Relaxed structures from a DFT study of interstitial H in amorphous In-Zn oxide (In:Zn = 1:3)

They can include metastable forms and reference structures, such as a clean host or a free molecule. Learned potentials proposed many of the starting structures, and made any amorphous part.

A periodic cell (HIn18O81Zn54, charge -1), relaxed in r2SCAN:
154
Lattice="12.3941 0 0 0 12.3941 0 0 0 12.3941" pbc="T T T"
Zn 8.102 9.931 0.003
Zn 9.242 0.734 0.36
O 10.02 9.326 0.441
Zn 10.476 7.473 0.462
Zn 1.344 8.343 0.456
O 8.702 2.869 0.805
O 0.719 4.713 0.833
Zn 8.783 4.867 0.833
Zn 1.573 11.945 0.914
O 8.201 11.632 0.954
O 0.65 1.4 1.135
O 4.803 11.392 1.188
O 6.795 5.029 1.271
O 12.258 11.078 1.323
O 5.667 1.72 1.385
O 6.981 9.07 1.368
Zn 6.499 12.27 1.402
In 6.441 7.121 1.496
O 12.183 7.73 1.55
O 3.284 4.514 1.697
O 10.08 5.936 1.694
Zn 3.036 6.637 1.948
In 1.506 3.101 2.035
Zn 7.062 3.082 2.047
O 2.525 8.786 1.993
Zn 3.998 0.873 2.054
O 10.115 0.919 2.264
In 11.315 9.54 2.26
Zn 10.231 2.818 2.388
In 12.19 5.762 2.441
Zn 3.708 10.278 2.383
Zn 11.923 0.304 2.451
O 2.619 11.926 2.576
O 4.836 6.756 2.797
O 11.991 3.545 2.941
Zn 4.772 4.677 2.934
Zn 8.028 9.266 2.915
O 2.826 2.033 3.236
O 7.893 7.277 3.238
Zn 8.917 12.096 3.153
O 7.019 0.132 3.347
O 8.886 3.724 3.448
O 1.641 6.301 3.396
O 9.679 10.216 3.37
O 5.981 3.289 3.72
Zn 1.654 8.32 3.662
In 9.187 5.759 3.777
O 4.631 9.915 4.089
O 12.268 8.964 4.169
O 0.039 0.045 4.302
Zn 2.105 0.349 4.338
O 11.209 5.797 4.346
Zn 6.075 11.129 4.323
Zn 4.721 7.919 4.352
Zn 6.585 1.629 4.557
Zn 3.457 3.048 4.737
O 7.427 9.716 4.836
Zn 12.005 3.889 4.877
O 4.195 4.814 4.923
Zn 0.337 10.601 5.08
Zn 7.539 7.527 5.194
O 2.883 8.034 5.194
Zn 9.125 3.268 5.315
Zn 11.518 7.49 5.341
O 1.512 3.872 5.39
In 2.312 5.877 5.394
O 9.217 12.228 5.368
Zn 6.114 4.386 5.464
O 7.707 5.562 5.489
In 9.476 10.057 5.528
O 2.125 11.142 5.592
O 10.866 2.53 5.689
O 6.045 0.158 5.788
O 9.629 7.928 5.786
Zn 3.52 9.841 5.827
O 3.268 1.513 5.931
In 11.169 0.498 6.042
O 7.472 2.665 6.05
O 5.777 7.743 6.04
O 0.487 6.749 6.548
O 11.283 10.698 6.478
Zn 7.787 12.234 6.609
Zn 6.478 9.497 6.676
O 9.999 4.766 6.792
O 0.616 0.822 7.101
In 1.722 2.553 7.057
In 4.567 0.404 7.239
O 4.922 10.52 7.169
O 3.077 6.153 7.356
Zn 4.986 6.61 7.437
O 8.267 9.711 7.44
Zn 1.738 11.504 7.48
O 5.962 4.871 7.624
In 8.091 5.167 7.593
Zn 11.592 5.682 7.568
Zn 1.759 7.828 7.638
Zn 10.493 3.059 7.702
Zn 9.422 8.073 7.798
Zn 7.506 2.085 7.901
O 0.209 3.888 7.972
O 2.43 9.563 8.057
O 10.512 1.18 8.263
O 5.656 1.815 8.444
Zn 11.314 10.071 8.397
O 7.725 12.372 8.498
O 3.089 0.003 8.64
O 2.974 3.173 8.644
O 11.202 8.14 8.556
Zn 4.322 9.548 8.71
O 8.611 3.41 8.764
Zn 12.236 0.561 8.94
O 8.27 6.88 8.879
In 2.141 5.193 8.962
O 5.171 7.786 9.016
O 0.425 11.137 8.979
In 4.982 3.715 9.118
H 10.861 5.44 9.088
Zn 8.249 10.475 9.238
O 1.756 7.252 9.575
Zn 9.688 0.272 9.838
Zn 12.326 3.272 9.772
O 10.099 10.724 9.789
Zn 6.556 0.65 9.972
Zn 9.678 6.119 10.069
Zn 12.315 7.7 10.143
Zn 6.857 7.843 10.088
In 1.842 10.231 10.174
O 0.753 1.584 10.268
O 3.913 5.249 10.288
In 2.837 1.189 10.362
O 1.062 4.624 10.619
O 7.371 9.588 10.647
O 3.821 9.577 10.667
In 3.917 7.381 10.755
O 4.952 0.479 10.942
O 8.238 1.123 10.898
In 8.703 3.132 10.903
O 6.213 3.425 10.852
O 10.922 3.224 11.184
O 8.473 5.197 11.303
O 11.119 6.62 11.28
O 0.405 9.255 11.364
O 10.762 0.168 11.607
Zn 6.424 5.148 11.639
O 2.363 11.794 11.559
O 5.898 6.993 11.71
Zn 11.118 10.596 11.672
O 3.25 2.628 11.831
Zn 11.848 4.896 11.779
Zn 4.335 11.172 11.75
Zn 12.007 1.578 11.92
Zn 5.158 2.21 12.012
In 2.655 4.666 12.034
O 2.69 6.863 12.392

A periodic cell (HIn18O81Zn54, charge -1), relaxed in HSE06:
154
Lattice="12.3941 0 0 0 12.3941 0 0 0 12.3941" pbc="T T T"
Zn 8.099 9.925 0.013
Zn 9.238 0.73 0.363
Zn 10.494 7.474 0.463
Zn 1.344 8.333 0.461
O 10.031 9.327 0.451
O 8.713 2.868 0.805
O 0.721 4.72 0.829
Zn 8.796 4.858 0.82
Zn 1.58 11.936 0.937
O 8.187 11.636 0.952
O 0.663 1.401 1.132
O 4.814 11.357 1.185
O 6.818 5.034 1.259
O 5.65 1.723 1.379
O 7.009 9.029 1.373
O 12.276 11.074 1.363
Zn 6.483 12.269 1.411
In 6.446 7.102 1.502
O 12.183 7.729 1.567
O 3.279 4.502 1.675
O 10.087 5.93 1.688
Zn 3.036 6.633 1.946
In 1.495 3.107 2.021
Zn 7.054 3.092 2.036
O 2.526 8.785 1.993
Zn 3.999 0.902 2.082
O 10.115 0.914 2.27
In 11.316 9.542 2.261
Zn 10.222 2.81 2.402
In 12.19 5.76 2.441
Zn 3.714 10.277 2.39
Zn 11.923 0.309 2.456
O 2.651 11.948 2.589
O 4.84 6.747 2.786
O 11.997 3.551 2.93
Zn 4.743 4.669 2.947
Zn 8.037 9.235 2.931
Zn 8.91 12.083 3.141
O 2.8 2.063 3.237
O 7.892 7.253 3.252
O 7.016 0.137 3.35
O 1.639 6.286 3.398
O 9.684 10.204 3.371
O 8.89 3.73 3.457
O 5.978 3.291 3.713
Zn 1.646 8.308 3.654
In 9.191 5.75 3.757
O 4.64 9.912 4.091
O 12.27 8.969 4.164
O 0.036 0.053 4.31
O 11.198 5.801 4.331
Zn 6.081 11.133 4.335
Zn 2.095 0.35 4.353
Zn 4.722 7.914 4.35
Zn 6.594 1.632 4.564
Zn 3.404 3.059 4.759
O 7.431 9.723 4.834
Zn 12.006 3.864 4.865
O 4.182 4.812 4.926
Zn 0.324 10.609 5.081
Zn 7.566 7.508 5.212
O 2.884 8.031 5.18
Zn 9.118 3.307 5.338
Zn 11.513 7.492 5.328
O 1.501 3.889 5.423
In 2.31 5.886 5.4
O 9.217 12.217 5.379
Zn 6.116 4.382 5.457
O 7.717 5.543 5.498
In 9.471 10.062 5.526
O 2.114 11.134 5.603
O 10.852 2.515 5.67
O 6.038 0.161 5.798
O 9.625 7.943 5.786
Zn 3.521 9.851 5.805
O 3.249 1.513 5.939
In 11.163 0.498 6.043
O 5.795 7.734 6.03
O 7.467 2.661 6.055
O 0.477 6.743 6.543
O 11.271 10.706 6.472
Zn 7.782 12.223 6.615
Zn 6.466 9.492 6.663
O 9.979 4.752 6.78
O 0.613 0.821 7.092
In 1.704 2.554 7.072
In 4.564 0.422 7.234
O 4.912 10.52 7.169
O 3.077 6.2 7.347
Zn 4.998 6.614 7.44
O 8.256 9.722 7.433
Zn 11.601 5.631 7.537
Zn 1.747 11.508 7.495
O 5.967 4.872 7.641
In 8.091 5.155 7.598
Zn 1.744 7.839 7.636
Zn 10.52 3.043 7.696
Zn 9.418 8.081 7.795
Zn 7.493 2.099 7.91
O 0.122 3.806 7.957
O 2.417 9.572 8.08
O 10.518 1.158 8.261
O 5.638 1.824 8.446
Zn 11.309 10.102 8.397
O 7.712 12.391 8.502
O 3.091 0.054 8.629
O 2.97 3.286 8.565
O 11.188 8.176 8.556
Zn 4.305 9.534 8.704
O 8.621 3.41 8.766
Zn 12.249 0.563 8.931
O 8.272 6.87 8.865
In 2.192 5.255 8.979
O 5.173 7.787 9.026
O 0.436 11.139 9
In 4.969 3.72 9.114
H 10.877 5.438 9.077
Zn 8.241 10.486 9.231
O 1.732 7.268 9.566
Zn 9.68 0.281 9.836
Zn 12.387 3.269 9.79
O 10.086 10.738 9.789
Zn 6.55 0.678 9.978
Zn 9.678 6.117 10.054
Zn 12.289 7.705 10.128
Zn 6.866 7.85 10.085
In 1.83 10.195 10.182
O 0.778 1.569 10.269
O 3.924 5.273 10.302
In 2.839 1.125 10.406
O 1.084 4.652 10.601
O 7.38 9.59 10.646
O 3.809 9.558 10.67
O 6.182 3.426 10.835
In 3.962 7.388 10.789
O 8.24 1.149 10.895
In 8.755 3.13 10.894
O 4.947 0.461 10.95
O 10.948 3.227 11.184
O 8.488 5.171 11.289
O 11.107 6.621 11.274
O 0.399 9.247 11.369
O 10.759 0.167 11.614
Zn 6.449 5.135 11.634
O 2.361 11.755 11.57
O 5.92 6.986 11.715
Zn 11.097 10.59 11.655
O 3.246 2.639 11.778
Zn 11.864 4.909 11.764
Zn 4.343 11.144 11.756
Zn 12.018 1.563 11.911
Zn 5.145 2.212 12.002
In 2.658 4.671 12.027
O 2.703 6.862 12.386

A periodic cell (HIn18O81Zn54, charge -1), relaxed in r2SCAN:
154
Lattice="12.3941 0 0 0 12.3941 0 0 0 12.3941" pbc="T T T"
Zn 9.208 0.79 0.35
Zn 9.6 4.242 0.444
Zn 10.422 7.373 0.398
Zn 1.335 8.317 0.432
O 10.016 9.25 0.393
O 8.448 2.664 0.587
O 0.82 4.758 0.889
O 8.251 11.624 0.944
Zn 1.594 11.927 0.927
O 0.716 1.38 1.248
O 4.807 11.335 1.174
O 12.243 11.058 1.271
Zn 6.515 12.232 1.332
O 5.656 1.65 1.358
O 6.574 4.973 1.408
O 7.071 9.029 1.39
O 10.134 5.727 1.539
In 6.502 7.094 1.538
O 12.133 7.661 1.474
O 3.334 4.532 1.679
Zn 3.041 6.632 1.925
Zn 4.015 0.775 2.041
Zn 7.09 3.052 1.986
O 2.486 8.747 1.969
In 1.6 3.119 2.083
O 10.171 0.896 2.248
In 11.309 9.493 2.197
Zn 3.698 10.207 2.343
Zn 11.972 0.225 2.481
In 12.236 5.754 2.478
O 2.605 11.847 2.606
Zn 10.518 2.666 2.696
Zn 4.934 4.725 2.794
O 4.833 6.83 2.762
Zn 8.038 9.219 2.981
O 12.131 3.566 3.094
Zn 8.925 12.051 3.067
O 2.929 1.98 3.198
O 7.033 0.09 3.273
O 8.91 3.516 3.327
O 7.923 7.184 3.287
O 9.705 10.187 3.35
O 1.669 6.337 3.392
In 9.165 5.566 3.47
O 5.993 3.253 3.686
Zn 1.687 8.332 3.711
O 4.653 9.866 4.03
O 12.288 9.033 4.087
Zn 6.067 11.097 4.202
Zn 2.137 0.379 4.341
O 11.096 5.775 4.314
O 0.027 0.166 4.359
Zn 6.483 1.555 4.442
Zn 4.818 7.88 4.379
Zn 3.639 3.055 4.615
O 7.447 9.783 4.816
O 4.311 4.848 4.885
Zn 12.065 4.013 5.063
Zn 0.284 10.675 5.051
O 1.653 3.847 5.207
Zn 11.451 7.525 5.193
O 2.979 8.052 5.197
Zn 8.963 3.2 5.259
Zn 7.762 7.319 5.269
O 9.234 12.305 5.282
In 2.403 5.866 5.36
Zn 6.162 4.301 5.49
O 8.023 5.266 5.546
In 9.485 10.101 5.517
O 2.094 11.155 5.615
O 5.944 0.09 5.674
Zn 3.543 9.899 5.721
O 9.614 7.958 5.784
O 3.341 1.507 5.856
O 7.348 2.538 5.975
O 10.713 2.861 5.981
O 5.976 7.617 5.997
In 11.106 0.651 6.087
O 0.567 6.956 6.24
Zn 7.723 12.194 6.418
O 11.264 10.777 6.451
Zn 6.483 9.461 6.59
In 1.863 2.594 6.936
O 0.595 0.982 7.098
O 4.894 10.435 7.128
In 4.556 0.346 7.204
O 3.132 6.208 7.347
Zn 5.034 6.627 7.443
O 8.247 9.726 7.413
O 0.597 4.365 7.535
Zn 1.833 7.878 7.462
Zn 1.675 11.539 7.474
O 5.988 4.868 7.6
In 8.108 5.184 7.687
Zn 7.402 1.925 7.798
Zn 11.849 6.375 7.772
Zn 9.29 8.087 7.809
Zn 10.406 3.067 8.113
H 12.311 3.947 8.12
O 10.397 1.005 8.182
O 10.247 5.28 8.151
O 2.38 9.539 8.185
O 7.492 12.273 8.304
O 5.567 1.805 8.43
Zn 11.257 10.169 8.352
O 11.079 8.218 8.468
O 2.972 3.142 8.647
O 3.061 12.382 8.612
O 8.447 3.295 8.657
Zn 4.293 9.52 8.713
Zn 12.214 0.693 8.92
In 2.132 5.182 8.932
O 8.175 6.925 8.948
O 5.2 7.798 9.036
O 0.377 11.224 8.958
In 4.957 3.733 9.083
O 1.002 6.94 9.051
Zn 8.193 10.538 9.191
Zn 6.416 0.454 9.846
O 10.053 10.667 9.82
Zn 9.735 0.219 9.863
Zn 12.051 3.209 9.993
Zn 9.641 5.934 9.966
Zn 6.925 7.932 10.09
Zn 12.103 7.868 10.14
O 3.886 5.319 10.247
In 1.808 10.292 10.161
In 2.785 1.214 10.32
O 0.694 1.574 10.366
O 1.078 4.476 10.589
O 7.283 9.717 10.647
O 8.122 0.926 10.73
O 3.789 9.53 10.695
In 8.217 2.957 10.779
O 4.886 0.447 10.918
O 6.104 3.458 10.869
In 4.162 7.388 10.889
O 11.031 6.559 11.149
O 8.531 4.978 11.268
O 0.403 9.244 11.337
O 10.732 0.199 11.621
O 2.345 11.799 11.556
O 11.002 3.304 11.75
O 6.071 6.983 11.74
Zn 11.072 10.619 11.697
Zn 4.307 11.144 11.738
O 3.24 2.619 11.806
Zn 12.049 5.049 11.787
Zn 6.583 5.106 11.826
Zn 5.107 2.144 12.013
In 2.693 4.646 12.01
Zn 12.019 1.553 12.079
O 2.701 6.872 12.306
Zn 8.112 9.928 12.382

A periodic cell (HIn18O81Zn54, charge -1), relaxed in HSE06:
154
Lattice="12.3941 0 0 0 12.3941 0 0 0 12.3941" pbc="T T T"
Zn 9.203 0.799 0.355
Zn 9.6 4.245 0.418
Zn 10.45 7.376 0.392
Zn 1.345 8.308 0.437
O 10.029 9.252 0.401
O 8.436 2.673 0.569
O 0.844 4.777 0.905
O 8.242 11.632 0.941
Zn 1.593 11.922 0.936
O 4.813 11.31 1.166
O 0.726 1.379 1.25
O 5.64 1.647 1.349
O 12.248 11.055 1.292
Zn 6.502 12.227 1.345
O 6.579 4.986 1.392
O 7.101 8.992 1.397
O 10.147 5.726 1.529
In 6.491 7.086 1.538
O 12.138 7.665 1.489
O 3.343 4.516 1.657
Zn 3.044 6.615 1.923
Zn 7.08 3.063 1.965
O 2.493 8.745 1.971
Zn 4.011 0.794 2.05
In 1.593 3.123 2.068
In 11.313 9.495 2.197
O 10.168 0.903 2.259
Zn 3.705 10.208 2.35
Zn 11.967 0.231 2.479
In 12.247 5.755 2.479
O 2.626 11.863 2.607
Zn 10.526 2.666 2.721
Zn 4.929 4.715 2.797
O 4.837 6.824 2.76
Zn 8.051 9.186 2.998
O 12.147 3.572 3.094
Zn 8.923 12.039 3.062
O 2.906 1.999 3.197
O 7.029 0.087 3.278
O 8.933 3.54 3.336
O 7.921 7.154 3.295
In 9.186 5.571 3.441
O 1.675 6.323 3.398
O 9.711 10.171 3.351
O 6.015 3.261 3.673
Zn 1.688 8.317 3.706
O 4.656 9.865 4.037
O 12.295 9.038 4.074
Zn 6.069 11.099 4.226
Zn 2.122 0.379 4.346
O 11.097 5.786 4.291
O 0.017 0.166 4.361
Zn 6.496 1.559 4.439
Zn 4.815 7.879 4.38
Zn 3.577 3.067 4.635
O 7.449 9.787 4.818
O 4.307 4.838 4.885
Zn 12.066 4.004 5.064
Zn 0.276 10.677 5.052
O 1.653 3.859 5.238
Zn 11.453 7.533 5.178
O 2.982 8.047 5.195
Zn 8.962 3.239 5.274
Zn 7.772 7.288 5.275
O 9.233 12.284 5.289
In 2.402 5.873 5.37
Zn 6.165 4.292 5.486
In 9.479 10.095 5.519
O 8.024 5.252 5.572
O 2.086 11.15 5.621
O 5.933 0.103 5.683
Zn 3.542 9.903 5.719
O 9.614 7.963 5.779
O 3.318 1.514 5.869
O 7.354 2.531 5.972
O 10.714 2.843 5.967
O 5.985 7.604 5.996
In 11.097 0.64 6.091
O 0.565 6.964 6.231
O 11.255 10.769 6.442
Zn 7.717 12.188 6.418
Zn 6.484 9.444 6.592
In 1.844 2.598 6.956
O 0.591 0.987 7.087
O 4.895 10.432 7.128
In 4.55 0.37 7.199
O 3.127 6.213 7.346
Zn 5.034 6.62 7.45
O 8.252 9.716 7.41
O 0.595 4.377 7.539
Zn 1.83 7.871 7.469
Zn 1.682 11.549 7.481
O 5.989 4.864 7.621
In 8.102 5.185 7.703
Zn 7.39 1.938 7.798
Zn 11.852 6.386 7.767
Zn 9.303 8.071 7.811
Zn 10.418 3.025 8.144
H 12.3 3.979 8.113
O 10.213 5.356 8.115
O 10.396 0.948 8.162
O 2.37 9.538 8.197
O 7.481 12.277 8.299
O 5.557 1.814 8.43
Zn 11.255 10.194 8.354
O 11.087 8.243 8.472
O 3.069 0.016 8.603
O 2.978 3.182 8.61
O 8.448 3.302 8.652
Zn 4.279 9.516 8.709
Zn 12.222 0.705 8.912
In 2.125 5.182 8.929
O 8.157 6.929 8.947
O 1 6.931 9.049
O 5.186 7.797 9.041
O 0.388 11.229 8.967
In 4.944 3.736 9.082
Zn 8.196 10.535 9.183
Zn 6.41 0.459 9.84
O 10.048 10.678 9.825
Zn 9.73 0.228 9.867
Zn 9.652 5.932 9.95
Zn 12.045 3.211 10.003
Zn 6.913 7.938 10.09
Zn 12.101 7.863 10.134
O 3.879 5.325 10.241
In 1.8 10.279 10.164
In 2.778 1.18 10.34
O 0.71 1.565 10.368
O 1.097 4.479 10.596
O 7.292 9.717 10.646
O 8.115 0.948 10.716
O 3.773 9.513 10.695
In 8.192 2.964 10.766
O 4.88 0.431 10.913
O 6.095 3.467 10.857
In 4.161 7.383 10.887
O 11.037 6.552 11.147
O 8.532 4.969 11.244
O 0.417 9.231 11.335
O 10.726 0.207 11.629
O 2.344 11.777 11.558
O 6.057 6.986 11.742
Zn 11.051 10.626 11.692
Zn 4.306 11.127 11.737
O 3.25 2.623 11.766
O 11.049 3.318 11.817
Zn 12.074 5.049 11.794
Zn 6.59 5.115 11.815
Zn 5.104 2.133 11.996
In 2.703 4.642 11.998
Zn 12.03 1.553 12.073
O 2.716 6.865 12.304
Zn 8.11 9.926 12.391

A periodic cell (HIn18O81Zn54, charge -1), relaxed in r2SCAN:
154
Lattice="12.3941 0 0 0 12.3941 0 0 0 12.3941" pbc="T T T"
Zn 8.115 9.943 0.025
Zn 10.497 7.474 0.274
Zn 9.201 0.802 0.392
Zn 1.406 8.367 0.427
O 10.044 9.323 0.353
O 8.507 2.721 0.67
Zn 8.806 4.657 0.731
O 0.703 4.729 0.913
Zn 1.563 11.981 0.941
O 8.234 11.641 0.987
O 0.63 1.446 1.199
O 6.833 4.969 1.184
O 4.836 11.308 1.177
O 10.154 5.826 1.27
O 12.246 11.102 1.322
O 5.6 1.665 1.38
O 12.202 7.752 1.385
O 7.12 8.954 1.394
Zn 6.493 12.247 1.37
In 6.555 7.016 1.54
O 3.291 4.538 1.718
Zn 3.099 6.671 1.939
Zn 7.007 3.051 1.968
O 2.549 8.748 2.005
Zn 3.971 0.875 2.084
In 1.5 3.146 2.121
In 11.317 9.502 2.203
O 10.114 0.979 2.319
Zn 3.71 10.254 2.354
Zn 11.907 0.286 2.481
In 12.271 5.888 2.476
O 2.632 11.923 2.599
Zn 10.391 2.793 2.688
O 4.898 6.713 2.797
Zn 4.771 4.65 2.977
Zn 8.024 9.153 3.027
Zn 8.908 12.045 3.095
O 12.076 3.645 3.18
O 7.013 0.129 3.299
O 2.824 2.042 3.281
O 8.989 3.928 3.305
O 7.932 7.124 3.332
O 9.693 10.176 3.345
In 9.643 5.937 3.424
O 1.732 6.327 3.417
O 6.047 3.317 3.665
Zn 1.724 8.347 3.739
O 4.657 9.853 4.038
O 12.317 9.018 4.09
Zn 6.051 11.12 4.219
O 12.387 0.146 4.355
Zn 2.074 0.358 4.375
Zn 4.839 7.868 4.366
Zn 6.487 1.592 4.468
Zn 3.428 3.02 4.817
O 7.416 9.802 4.814
O 4.251 4.753 4.98
Zn 12.049 3.827 5.143
Zn 11.463 7.436 5.113
Zn 0.25 10.666 5.053
Zn 8.892 3.454 5.183
O 3.01 8.017 5.227
Zn 7.743 7.145 5.293
O 9.187 12.24 5.326
O 10.805 5.38 5.367
In 2.369 5.864 5.411
O 1.574 3.855 5.494
In 9.459 10.067 5.511
Zn 6.132 4.271 5.579
O 2.087 11.093 5.592
O 5.904 0.117 5.692
Zn 3.563 9.876 5.738
O 7.919 5.237 5.794
O 9.607 7.934 5.773
O 10.594 2.697 5.895
O 3.21 1.453 5.965
O 7.362 2.558 5.96
O 5.957 7.573 6.008
In 11.04 0.602 6.115
H 10.357 5.364 6.235
O 0.556 6.921 6.264
O 11.234 10.748 6.468
Zn 7.664 12.163 6.456
Zn 6.486 9.405 6.569
O 0.553 0.79 7.088
In 1.709 2.483 7.135
O 4.922 10.431 7.134
In 4.528 0.329 7.24
O 3.096 6.144 7.396
O 8.227 9.729 7.42
Zn 4.996 6.599 7.464
Zn 1.842 7.854 7.47
Zn 1.679 11.454 7.461
O 5.9 4.837 7.707
Zn 7.451 1.963 7.792
Zn 11.847 6.348 7.816
Zn 9.281 8.082 7.771
Zn 10.536 3.224 7.865
In 7.997 5.145 7.886
O 0.238 3.814 8.029
O 10.23 5.279 8.142
O 2.418 9.502 8.18
O 10.515 1.223 8.321
O 5.589 1.78 8.403
Zn 11.249 10.106 8.352
O 7.614 12.338 8.354
O 11.055 8.171 8.505
O 2.945 3.086 8.737
O 8.546 3.271 8.668
Zn 4.328 9.516 8.715
O 3.041 12.32 8.657
Zn 12.228 0.556 8.954
In 2.08 5.104 8.963
O 0.999 6.886 9.016
O 8.161 6.974 8.951
O 5.197 7.782 9.039
O 0.389 11.118 8.967
In 4.927 3.665 9.153
Zn 8.2 10.543 9.2
Zn 12.341 3.241 9.843
O 10.067 10.727 9.781
Zn 9.715 0.269 9.851
Zn 6.5 0.583 9.889
Zn 9.656 6.058 9.963
Zn 6.909 7.965 10.116
Zn 12.185 7.861 10.152
In 1.872 10.314 10.167
O 0.744 1.527 10.322
O 3.861 5.299 10.28
In 2.834 1.187 10.369
O 1.061 4.581 10.71
O 3.826 9.534 10.696
O 7.3 9.738 10.668
O 8.176 1.01 10.806
In 8.642 3.011 10.819
O 6.18 3.385 10.829
O 4.927 0.45 10.917
In 4.143 7.375 10.878
O 8.462 5.066 11.147
O 11.096 6.548 11.086
O 10.883 3.21 11.194
O 0.461 9.261 11.32
O 10.722 0.201 11.644
Zn 6.486 5.114 11.589
O 2.38 11.801 11.601
O 6.043 6.988 11.727
Zn 11.08 10.652 11.669
Zn 4.36 11.144 11.748
O 3.269 2.631 11.826
Zn 11.807 4.891 11.86
Zn 11.989 1.592 11.973
Zn 5.159 2.168 11.999
In 2.656 4.655 12.062
O 2.73 6.884 12.343

A periodic cell (HIn18O81Zn54, charge -1), relaxed in HSE06:
154
Lattice="12.3941 0 0 0 12.3941 0 0 0 12.3941" pbc="T T T"
Zn 8.111 9.946 0.032
Zn 10.495 7.502 0.282
O 10.083 9.367 0.34
Zn 9.189 0.787 0.371
Zn 1.412 8.377 0.432
O 8.54 2.741 0.69
Zn 8.776 4.686 0.701
O 0.677 4.783 0.94
O 8.203 11.651 0.985
Zn 1.633 12.01 0.974
O 5.005 10.98 1.07
O 0.658 1.468 1.196
O 6.809 4.953 1.173
O 10.098 5.863 1.262
O 5.593 1.646 1.367
O 12.198 7.78 1.385
O 7.263 8.841 1.377
O 12.354 11.125 1.426
Zn 6.42 12.191 1.392
In 6.553 6.984 1.541
O 3.273 4.514 1.704
Zn 3.094 6.681 1.935
Zn 7.017 3.056 1.983
O 2.548 8.77 2.011
In 1.433 3.196 2.128
Zn 3.968 1.12 2.182
In 11.344 9.541 2.183
O 10.115 0.962 2.305
Zn 3.771 10.254 2.328
Zn 11.918 0.322 2.493
In 12.256 5.945 2.502
Zn 10.329 2.792 2.644
O 2.812 12.015 2.574
O 4.898 6.711 2.784
Zn 4.742 4.654 2.988
Zn 8.068 9.082 3.047
Zn 8.882 12.012 3.016
O 12.025 3.63 3.17
O 6.996 0.117 3.3
O 2.736 2.125 3.325
O 8.958 3.926 3.322
O 9.708 10.171 3.329
In 9.646 5.913 3.408
O 1.737 6.323 3.416
O 7.929 7.066 3.358
O 5.998 3.276 3.66
Zn 1.722 8.352 3.733
O 4.665 9.847 4.049
O 12.317 9.032 4.077
Zn 6.066 11.108 4.255
O 0.013 0.169 4.366
Zn 2.086 0.365 4.373
Zn 4.829 7.862 4.367
Zn 6.526 1.569 4.498
O 7.432 9.781 4.8
Zn 3.385 3.059 4.87
O 4.243 4.774 4.986
Zn 0.252 10.681 5.037
Zn 12.024 3.834 5.121
Zn 11.448 7.434 5.082
Zn 8.905 3.475 5.21
O 3.001 8.015 5.226
Zn 7.748 7.124 5.306
O 10.761 5.366 5.389
In 2.349 5.879 5.416
O 9.191 12.23 5.363
O 1.547 3.88 5.532
In 9.469 10.077 5.485
Zn 6.13 4.259 5.575
O 2.092 11.103 5.581
O 5.939 0.1 5.738
Zn 3.56 9.88 5.727
O 7.902 5.23 5.832
O 9.604 7.955 5.768
O 10.597 2.683 5.9
O 3.214 1.468 5.982
O 7.358 2.573 5.963
O 5.953 7.559 6.006
In 11.042 0.602 6.118
O 0.537 6.924 6.245
H 10.338 5.352 6.266
O 11.239 10.75 6.448
Zn 7.688 12.1 6.519
Zn 6.477 9.386 6.551
O 0.556 0.792 7.086
In 1.69 2.486 7.147
O 4.918 10.422 7.133
In 4.532 0.343 7.24
O 3.078 6.15 7.394
O 8.214 9.764 7.399
Zn 4.988 6.583 7.467
Zn 1.827 7.846 7.464
Zn 1.689 11.461 7.461
O 5.895 4.827 7.735
Zn 7.442 1.981 7.793
Zn 11.826 6.367 7.796
Zn 9.27 8.101 7.758
Zn 10.558 3.228 7.863
In 7.986 5.135 7.907
O 0.222 3.785 8.063
O 10.218 5.288 8.137
O 2.39 9.506 8.165
O 10.536 1.228 8.327
Zn 11.262 10.114 8.324
O 5.583 1.779 8.409
O 7.648 12.368 8.403
O 11.042 8.184 8.504
O 3.05 12.342 8.647
O 2.937 3.129 8.703
O 8.554 3.274 8.677
Zn 4.299 9.486 8.691
O 8.155 6.977 8.931
Zn 12.244 0.559 8.953
In 2.074 5.112 8.968
O 0.977 6.87 8.997
O 5.186 7.768 9.041
O 0.394 11.119 8.974
In 4.905 3.66 9.155
Zn 8.19 10.53 9.2
O 10.062 10.743 9.738
Zn 9.687 0.283 9.821
Zn 6.508 0.623 9.91
Zn 12.391 3.232 9.887
Zn 9.653 6.071 9.948
Zn 12.178 7.846 10.144
Zn 6.893 7.948 10.118
In 1.862 10.303 10.165
O 0.769 1.508 10.332
O 3.842 5.305 10.283
In 2.845 1.145 10.39
O 1.07 4.606 10.731
O 3.786 9.495 10.661
O 7.32 9.713 10.665
O 8.191 1.05 10.828
In 8.701 3.023 10.821
O 6.152 3.379 10.814
O 4.928 0.432 10.921
In 4.14 7.366 10.88
O 8.447 5.058 11.116
O 11.074 6.562 11.091
O 10.902 3.214 11.21
O 0.465 9.25 11.302
O 10.725 0.183 11.631
Zn 6.472 5.098 11.576
Zn 11.042 10.632 11.566
O 2.399 11.775 11.601
O 6.024 6.97 11.726
Zn 4.38 11.096 11.716
O 3.273 2.639 11.782
Zn 11.802 4.914 11.87
Zn 12.002 1.553 11.973
Zn 5.151 2.159 11.984
In 2.659 4.657 12.063
O 2.737 6.884 12.348
